Relaxed crystal structures

Ag3TaS4 (Pmn21), relaxed in r2SCAN:
{"group": "Pmn2_1", "cell": {"a": 7.914, "b": 6.956, "c": 6.817}, "sites": [["Ag", "4b", 0.2491, 0.3223, 0], ["Ag", "2a", 0, 0.152, 0.4919], ["Ta", "2a", 0, 0.8231, -0.0218], ["S", "2a", 0, 0.8249, 0.312], ["S", "2a", 0, 0.1317, 0.8623], ["S", "4b", 0.2622, 0.3326, 0.3684]]}

Cu3TaS4 (I-42m), relaxed in r2SCAN:
{"group": "I-42m", "cell": {"a": 5.322, "c": 10.558}, "sites": [["Ta", "2a", 0, 0, 0], ["Cu", "2b", 0, 0, 0.5], ["Cu", "4d", 0, 0.5, 0.25], ["S", "8i", 0.25, 0.25, 0.1262]]}
